Relaxed crystal structures

TiIrAs (F-43m), relaxed in HSE06:
{"group": "F-43m", "cell": {"a": 5.876}, "sites": [["Ti", "4b", 0.5, 0.5, 0.5], ["Ir", "4c", 0.25, 0.25, 0.25], ["As", "4a", 0, 0, 0]]}

RhAs (Pnma), relaxed in HSE06:
{"group": "Pnma", "cell": {"a": 5.645, "b": 3.594, "c": 6.021}, "sites": [["Rh", "4c", -0.0024, 0.25, 0.1943], ["As", "4c", 0.1941, 0.25, 0.5867]]}

RuAs (Pnma), relaxed in HSE06:
{"group": "Pnma", "cell": {"a": 5.728, "b": 3.287, "c": 6.333}, "sites": [["Ru", "4c", -0.0076, 0.25, 0.205], ["As", "4c", 0.1932, 0.25, 0.5678]]}

RuRhAs2 (Pmc21), relaxed in HSE06:
{"group": "Pmc2_1", "cell": {"a": 3.564, "b": 6.082, "c": 5.566}, "sites": [["Ru", "2a", 0, 0.9501, 0.995], ["Rh", "2b", 0.5, 0.5487, 0.0054], ["As", "2a", 0, 0.3276, 0.1866], ["As", "2b", 0.5, 0.1607, 0.8036]]}

Rh2As (Fm-3m), relaxed in B3LYP:
{"group": "Fm-3m", "cell": {"a": 5.753}, "sites": [["Rh", "8c", 0.25, 0.25, 0.25], ["As", "4a", 0, 0, 0]]}

Pd3As (I-4), relaxed in B3LYP:
{"group": "I-4", "cell": {"a": 10.309, "c": 4.862}, "sites": [["Pd", "8g", 0.0756, 0.1115, 0.2423], ["Pd", "8g", 0.3654, 0.0328, 0.9784], ["Pd", "8g", 0.1731, 0.2219, 0.7537], ["As", "8g", 0.2788, 0.0428, 0.4804]]}

Pd3As (I-4), relaxed in HSE06:
{"group": "I-4", "cell": {"a": 10.032, "c": 4.817}, "sites": [["Pd", "8g", 0.0772, 0.1119, 0.243], ["Pd", "8g", 0.3651, 0.031, 0.9798], ["Pd", "8g", 0.174, 0.2207, 0.7538], ["As", "8g", 0.2813, 0.0425, 0.4802]]}

Pd2PtAs (I-4), relaxed in HSE06:
{"group": "I-4", "cell": {"a": 10.016, "c": 4.874}, "sites": [["Pd", "8g", 0.0765, 0.1132, 0.241], ["Pd", "8g", 0.3649, 0.0331, 0.9717], ["Pt", "8g", 0.1697, 0.2216, 0.7516], ["As", "8g", 0.2829, 0.047, 0.4773]]}

Pd3As (Pnma), relaxed in HSE06:
{"group": "Pnma", "cell": {"a": 6.404, "b": 7.51, "c": 5.181}, "sites": [["Pd", "4c", 0.0251, 0.25, 0.8872], ["Pd", "8d", 0.1756, 0.0588, 0.3472], ["As", "4c", 0.8827, 0.25, 0.4543]]}

Pd3As (P42/n), relaxed in HSE06:
{"group": "P4_2/n", "origin": 2, "cell": {"a": 10.013, "c": 4.856}, "sites": [["Pd", "8g", 0.1735, 0.6394, 0.7467], ["Pd", "8g", 0.1124, 0.2806, 0.523], ["Pd", "8g", 0.0741, 0.5254, 0.2487], ["As", "8g", 0.0339, 0.2937, 0.0216]]}
